Relaxed crystal structures

Yb4Rh7Ge6 (Im-3m), relaxed in r2SCAN:
{"group": "Im-3m", "cell": {"a": 8.325}, "sites": [["Rh", "2a", 0, 0, 0], ["Yb", "8c", 0.25, 0.25, 0.25], ["Rh", "12d", 0.25, 0, 0.5], ["Ge", "12e", 0.3232, 0, 0]]}

Li4Pd7Ge6 (Im-3m), relaxed in r2SCAN:
{"group": "Im-3m", "cell": {"a": 8.097}, "sites": [["Pd", "2a", 0, 0, 0], ["Li", "8c", 0.25, 0.25, 0.25], ["Pd", "12d", 0.25, 0, 0.5], ["Ge", "12e", 0.3121, 0, 0]]}

Pd7Ag4Ge6 (Im-3m), relaxed in r2SCAN:
{"group": "Im-3m", "cell": {"a": 8.203}, "sites": [["Pd", "2a", 0, 0, 0], ["Ag", "8c", 0.25, 0.25, 0.25], ["Pd", "12d", 0.25, 0, 0.5], ["Ge", "12e", 0.3089, 0, 0]]}

Na5Pt6Ge6 (Im-3m), relaxed in r2SCAN:
{"group": "Im-3m", "cell": {"a": 8.634}, "sites": [["Na", "2a", 0, 0, 0], ["Na", "8c", 0.25, 0.25, 0.25], ["Pt", "12d", 0.25, 0, 0.5], ["Ge", "12e", 0.3424, 0, 0]]}

Ca4Pd7Ge6 (Im-3m), relaxed in r2SCAN:
{"group": "Im-3m", "cell": {"a": 8.549}, "sites": [["Pd", "2a", 0, 0, 0], ["Ca", "8c", 0.25, 0.25, 0.25], ["Pd", "12d", 0.25, 0, 0.5], ["Ge", "12e", 0.3303, 0, 0]]}

Ca4Ni7Ge6 (Im-3m), relaxed in r2SCAN:
{"group": "Im-3m", "cell": {"a": 8.205}, "sites": [["Ni", "2a", 0, 0, 0], ["Ca", "8c", 0.25, 0.25, 0.25], ["Ni", "12d", 0.25, 0, 0.5], ["Ge", "12e", 0.3375, 0, 0]]}

Eu4Pd7Ge6 (Im-3m), relaxed in r2SCAN:
{"group": "Im-3m", "cell": {"a": 8.718}, "sites": [["Pd", "2a", 0, 0, 0], ["Eu", "8c", 0.25, 0.25, 0.25], ["Pd", "12d", 0.25, 0, 0.5], ["Ge", "12e", 0.3362, 0, 0]]}

Yb4Pd7Ge6 (Im-3m), relaxed in r2SCAN:
{"group": "Im-3m", "cell": {"a": 8.495}, "sites": [["Pd", "2a", 0, 0, 0], ["Yb", "8c", 0.25, 0.25, 0.25], ["Pd", "12d", 0.25, 0, 0.5], ["Ge", "12e", 0.3243, 0, 0]]}

Ca3Pd4Ge4 (I-43m), relaxed in r2SCAN:
{"group": "I-43m", "cell": {"a": 7.694}, "sites": [["Ca", "6b", 0, 0.5, 0.5], ["Pd", "8c", 0.1399, 0.1399, 0.1399], ["Ge", "8c", 0.3165, 0.3165, 0.3165]]}

Ca4Pd6Ge7 (Im-3m), relaxed in r2SCAN:
{"group": "Im-3m", "cell": {"a": 8.673}, "sites": [["Ge", "2a", 0, 0, 0], ["Ca", "8c", 0.25, 0.25, 0.25], ["Pd", "12d", 0.25, 0, 0.5], ["Ge", "12e", 0.341, 0, 0]]}

Ca4Pd7Ge6 (I4/mmm), relaxed in r2SCAN:
{"group": "I4/mmm", "cell": {"a": 4.235, "c": 36.45}, "sites": [["Pd", "2a", 0, 0, 0], ["Ca", "4e", 0, 0, 0.4546], ["Ca", "4e", 0, 0, 0.179], ["Ge", "4e", 0, 0, 0.0693], ["Ge", "4e", 0, 0, 0.2863], ["Ge", "4e", 0, 0, 0.355], ["Pd", "8g", 0, 0.5, 0.1086], ["Pd", "4d", 0, 0.5, 0.25]]}

Ca4Pd7Ge6 (I4/mmm), relaxed in r2SCAN:
{"group": "I4/mmm", "cell": {"a": 4.21, "c": 36.875}, "sites": [["Pd", "2a", 0, 0, 0], ["Ca", "4e", 0, 0, 0.4556], ["Ca", "4e", 0, 0, 0.1785], ["Ge", "4e", 0, 0, 0.0688], ["Pd", "4e", 0, 0, 0.2881], ["Ge", "4e", 0, 0, 0.355], ["Pd", "8g", 0, 0.5, 0.1075], ["Ge", "4d", 0, 0.5, 0.25]]}
